Relaxed structures from a DFT study of a vacancy of O at the 180° domain wall on (100) in polar orthorhombic (Pca21) HfO2

They can include metastable forms and reference structures, such as a clean host or a free molecule. Learned potentials proposed many of the starting structures, and made any amorphous part.

The defect with the wall at one place (Hf64O127, charge +2), relaxed in r2SCAN+rVV10:
191
Lattice="5.0433 5.0175 0 -5.0433 5.0175 0 0.0001 -0.3324 41.897" pbc="T T T"
O -1.304 3.845 0.115
O 3.739 3.845 0.115
O -3.858 6.038 0.473
O 1.186 6.038 0.473
Hf -0.208 2.388 1.144
Hf -0.208 7.405 1.144
Hf -2.686 4.717 1.472
Hf 2.357 4.717 1.472
O -1.022 5.799 2.104
O 4.021 5.799 2.104
O 1.09 3.352 2.485
O 1.091 8.369 2.485
O -1.436 3.379 2.733
O -1.436 8.396 2.733
O -3.46 5.74 3.199
O 1.583 5.74 3.199
Hf -0.171 4.728 3.763
Hf -0.171 9.746 3.763
Hf 2.374 2.363 4.095
Hf 2.374 7.38 4.095
O -0.875 1.381 4.677
O -0.875 6.398 4.677
O 1.124 3.738 5.133
O 1.124 8.755 5.133
O -1.396 3.744 5.351
O 3.647 3.744 5.352
O -3.367 6.399 5.864
O 1.676 6.399 5.864
Hf -0.124 2.385 6.384
Hf -0.124 7.402 6.384
Hf -2.634 4.721 6.719
Hf 2.409 4.721 6.719
O -0.816 5.707 7.284
O 4.228 5.708 7.284
O 1.162 3.354 7.781
O 1.162 8.372 7.78
O -1.358 3.348 7.975
O -1.358 8.366 7.976
O -3.316 5.706 8.507
O 1.727 5.706 8.508
Hf -0.087 4.716 9
Hf -0.087 9.734 9
Hf 2.442 2.379 9.342
Hf 2.442 7.397 9.341
O -0.775 1.392 9.91
O -0.775 6.41 9.909
O 1.193 3.744 10.418
O 1.193 8.76 10.416
O -1.325 3.751 10.6
O 3.718 3.751 10.602
O -3.278 6.412 11.143
O 1.766 6.412 11.144
Hf -0.055 2.378 11.618
Hf -0.054 7.395 11.618
Hf -2.571 4.714 11.961
Hf 2.472 4.715 11.961
O -0.741 0.684 12.541
O -0.74 5.7 12.539
O 1.225 8.366 13.046
O 1.224 3.35 13.051
O -1.296 3.335 13.228
O -1.293 8.357 13.229
O -3.246 5.699 13.775
O 1.798 5.694 13.782
Hf -0.025 4.712 14.239
Hf -0.021 9.727 14.236
Hf 2.501 2.385 14.578
Hf 2.504 7.393 14.583
O -0.713 1.377 15.182
O -0.715 6.404 15.175
O -3.789 3.731 15.666
O 1.253 3.741 15.686
O -1.26 3.749 15.843
O 3.773 3.758 15.868
O -3.222 6.415 16.4
O 1.84 6.404 16.442
Hf 0.01 2.369 16.847
Hf 0.005 7.385 16.865
Hf -2.512 4.722 17.18
Hf 2.539 4.699 17.228
O -0.686 5.715 17.831
O -0.711 0.703 17.868
O 1.296 3.342 18.315
O 1.294 8.374 18.271
O -1.21 3.353 18.429
O -1.213 8.339 18.477
O -3.195 5.645 19.027
O 1.836 5.691 19.179
Hf 0.022 4.702 19.53
Hf 0.034 9.681 19.52
Hf -2.402 2.42 19.719
Hf -2.496 7.375 19.808
O -0.795 1.311 20.507
O -0.663 6.322 20.537
O 1.285 3.69 20.933
O 1.302 8.443 20.944
O -1.239 3.714 21.102
O 3.82 3.697 21.052
O -3.261 6.32 21.509
Hf 0.032 2.243 22.229
Hf -0.091 7.304 22.261
Hf 2.55 4.57 22.428
Hf -2.564 4.661 22.424
O 4.171 5.634 23.022
O 1.601 6.278 22.961
O -0.946 5.689 23.233
O 1.078 8.601 23.536
O 1.133 3.623 23.583
O -1.405 8.253 23.649
O -1.395 3.202 23.681
O -3.739 6.048 23.917
Hf 2.257 7.275 24.844
Hf -0.252 4.565 24.948
Hf 4.974 4.793 24.869
Hf 2.373 2.327 24.973
O 3.177 5.611 25.423
O -1.79 5.679 25.664
O 1.143 3.429 26.146
O 1.18 8.482 26.072
O -1.361 3.311 26.233
O 0.795 5.968 26.235
O -1.311 8.414 26.28
O 0.715 0.849 26.546
Hf 2.491 4.725 27.311
Hf -2.592 4.722 27.351
Hf -0.035 7.413 27.615
Hf -0.037 2.391 27.681
O -1.827 6.419 28.134
O 3.196 6.421 28.087
O -3.845 3.744 28.67
O 1.225 3.777 28.667
O -1.304 3.747 28.846
O 3.754 3.754 28.837
O 0.72 6.341 29.223
O 0.714 1.359 29.302
Hf -2.544 2.373 29.932
Hf 2.523 2.389 29.936
Hf -0.008 4.714 30.282
Hf -0.01 9.73 30.283
O -1.811 5.713 30.747
O 3.223 5.705 30.732
O 1.256 3.336 31.281
O 1.254 8.346 31.274
O -1.261 3.352 31.461
O -1.258 8.374 31.466
O 0.728 5.722 31.938
O 0.719 0.687 31.96
Hf -2.503 4.714 32.557
Hf 2.538 4.714 32.559
Hf 0.022 2.374 32.898
Hf 0.022 7.393 32.904
O -1.787 6.403 33.374
O 3.253 6.405 33.369
O -3.753 3.749 33.904
O 1.29 3.752 33.903
O -1.228 3.736 34.097
O 3.814 3.737 34.098
O 0.753 1.384 34.588
O 0.755 6.397 34.584
Hf -2.473 2.376 35.182
Hf 2.568 2.376 35.183
Hf -4.987 4.712 35.517
Hf 0.056 4.71 35.517
O -1.744 5.712 36.013
O 3.299 5.712 36.012
O 1.325 3.347 36.529
O 1.325 8.364 36.528
O -1.194 3.358 36.745
O -1.194 8.376 36.745
O 0.809 0.7 37.196
O 0.809 5.718 37.194
Hf -2.443 4.73 37.807
Hf 2.601 4.73 37.807
Hf 0.1 2.363 38.139
Hf 0.1 7.381 38.139
O -1.654 1.357 38.675
O -1.654 6.374 38.675
O -3.68 3.718 39.148
O 1.364 3.718 39.148
O -1.162 3.742 39.394
O 3.881 3.742 39.394
O 0.955 1.292 39.767
O 0.955 6.309 39.766
Hf -2.43 2.381 40.428
Hf 2.614 2.381 40.428
Hf -4.906 4.71 40.758
Hf 0.137 4.71 40.758
O -1.253 1.06 41.398
O -1.253 6.078 41.398
O 1.233 3.25 41.765
O 1.233 8.267 41.765

The defect with the wall at one place (Hf64O127, charge +2), relaxed in r2SCAN+rVV10:
191
Lattice="5.0433 5.0175 0 -5.0433 5.0175 0 0.0001 -0.3324 41.897" pbc="T T T"
O -1.276 3.884 0.119
O 3.767 3.884 0.119
O -3.834 6.08 0.481
O 1.209 6.08 0.481
Hf -0.182 2.433 1.141
Hf -0.182 7.45 1.141
Hf -2.665 4.763 1.467
Hf 2.378 4.763 1.467
O -1.011 5.856 2.102
O 4.032 5.856 2.102
O 1.099 3.417 2.493
O 1.099 8.434 2.492
O -1.424 3.436 2.733
O -1.424 8.453 2.733
O -3.451 5.806 3.198
O 1.592 5.806 3.198
Hf -0.175 4.809 3.752
Hf -0.175 9.827 3.752
Hf 2.36 2.443 4.083
Hf 2.36 7.46 4.083
O -0.884 1.465 4.668
O -0.884 6.482 4.668
O 1.108 3.827 5.133
O 1.108 8.844 5.133
O -1.417 3.836 5.34
O 3.626 3.836 5.341
O -3.391 6.496 5.857
O 1.652 6.496 5.857
Hf -0.153 2.482 6.366
Hf -0.153 7.499 6.366
Hf -2.669 4.812 6.699
Hf 2.374 4.812 6.699
O -0.857 0.795 7.267
O -0.857 5.812 7.266
O 1.115 3.464 7.775
O 1.115 8.482 7.773
O -1.403 3.454 7.958
O -1.403 8.472 7.959
O -3.362 5.816 8.492
O 1.681 5.815 8.492
Hf -0.144 4.841 8.975
Hf 4.9 4.841 8.976
Hf 2.378 2.501 9.316
Hf 2.378 7.518 9.314
O -0.835 1.52 9.886
O -0.834 6.539 9.885
O -3.918 3.875 10.399
O 1.125 3.876 10.403
O -1.398 3.887 10.573
O 3.645 3.886 10.578
O -3.353 6.553 11.122
O 1.692 6.553 11.122
Hf -0.135 2.52 11.586
Hf -0.132 7.536 11.586
Hf -2.656 4.85 11.926
Hf 2.387 4.851 11.928
O -0.832 0.833 12.509
O -0.832 5.848 12.506
O 1.126 3.503 13.033
O 1.127 8.521 13.022
O -1.391 3.483 13.193
O -1.389 8.51 13.203
O -3.34 5.855 13.748
O 1.702 5.846 13.752
Hf -0.133 4.88 14.199
Hf 4.916 4.878 14.199
Hf -2.653 2.539 14.542
Hf 2.389 2.552 14.542
O -0.821 1.548 15.148
O -0.822 6.579 15.133
O -3.907 3.905 15.629
O 1.134 3.923 15.668
O -1.385 3.931 15.792
O 3.652 3.934 15.841
O 1.696 1.588 16.369
O 1.721 6.591 16.407
Hf -0.12 2.557 16.804
Hf -0.123 7.571 16.82
Hf -2.646 4.907 17.122
Hf 2.399 4.871 17.193
O -0.842 0.893 17.835
O -0.837 5.91 17.767
O 1.138 8.589 18.22
O 1.146 3.519 18.308
O -1.352 3.553 18.356
O 3.677 3.53 18.472
O -3.33 5.834 19.012
O 1.668 5.894 19.081
Hf -0.141 4.934 19.469
Hf 4.93 4.879 19.483
Hf -2.568 2.616 19.616
Hf 2.391 2.557 19.801
O -1.018 1.492 20.448
O -0.818 6.573 20.439
O 1.139 3.992 20.943
O 1.157 8.571 20.912
O -1.409 3.927 20.989
O 3.664 3.902 21.083
O 1.535 1.521 21.498
Hf -0.204 2.566 22.105
Hf -0.264 7.591 22.227
Hf -2.735 4.884 22.398
Hf 2.394 4.755 22.502
O -0.961 0.895 22.994
O -1.019 5.896 22.963
O 1.06 3.544 23.523
O 1.012 8.65 23.465
O -1.479 3.548 23.622
O 3.555 3.547 23.68
O 1.434 6.144 23.681
O -3.462 5.937 24.103
Hf -0.256 4.934 24.717
Hf -0.173 -0.014 24.782
Hf -2.781 2.591 25.021
Hf 2.267 2.543 25.115
O -1.046 1.603 25.568
O -0.997 6.601 25.566
O -3.994 3.925 26.065
O 1.033 3.96 26.051
O -1.499 3.99 26.241
O 3.571 3.96 26.291
O 1.423 6.469 26.524
O 1.359 1.475 26.638
Hf -0.233 2.658 27.347
Hf -0.187 7.623 27.347
Hf -2.783 4.947 27.69
Hf 2.281 4.943 27.672
O -1.418 6.343 28.243
O -1.409 1.331 28.254
O 1.192 3.48 28.654
O 1.198 8.49 28.656
O -1.313 3.778 28.883
O 3.741 3.764 28.893
O -3.805 5.954 29.244
O 1.212 5.977 29.193
Hf -2.398 2.308 29.96
Hf -2.393 7.328 29.962
Hf 0.105 4.639 30.294
Hf 0.095 9.65 30.297
O -1.563 5.72 30.848
O 3.462 5.712 30.842
O 1.38 3.285 31.274
O 1.378 8.3 31.274
O -1.137 3.307 31.499
O -1.14 8.326 31.512
O 0.9 5.688 31.938
O 0.89 0.663 31.953
Hf -2.378 4.679 32.576
Hf 2.666 4.679 32.581
Hf 0.136 2.315 32.91
Hf 0.136 7.332 32.911
O -1.658 6.352 33.428
O 3.386 6.355 33.426
O -3.649 3.704 33.907
O 1.394 3.705 33.907
O -1.121 3.699 34.121
O 3.922 3.697 34.126
O 0.87 1.34 34.604
O 0.873 6.354 34.6
Hf -2.378 2.357 35.197
Hf -2.378 7.373 35.199
Hf -4.899 4.688 35.526
Hf 0.144 4.687 35.526
O -1.648 5.696 36.042
O 3.394 5.696 36.042
O -3.637 3.335 36.54
O 1.406 3.336 36.541
O -1.117 3.344 36.761
O -1.118 8.363 36.763
O 0.884 0.693 37.215
O 0.884 5.711 37.214
Hf -2.368 4.728 37.815
Hf 2.675 4.728 37.814
Hf 0.166 2.358 38.143
Hf 0.165 7.376 38.143
O -1.596 1.362 38.695
O -1.596 6.379 38.695
O -3.628 3.731 39.155
O 1.415 3.731 39.155
O -1.108 3.751 39.4
O 3.935 3.751 39.401
O 1.006 1.31 39.785
O 1.006 6.327 39.784
Hf -2.387 2.407 40.43
Hf 2.656 2.407 40.43
Hf -4.871 4.737 40.755
Hf 0.173 4.737 40.755
O -1.215 1.091 41.408
O -1.215 6.108 41.408
O 1.266 3.286 41.772
O 1.266 8.303 41.772
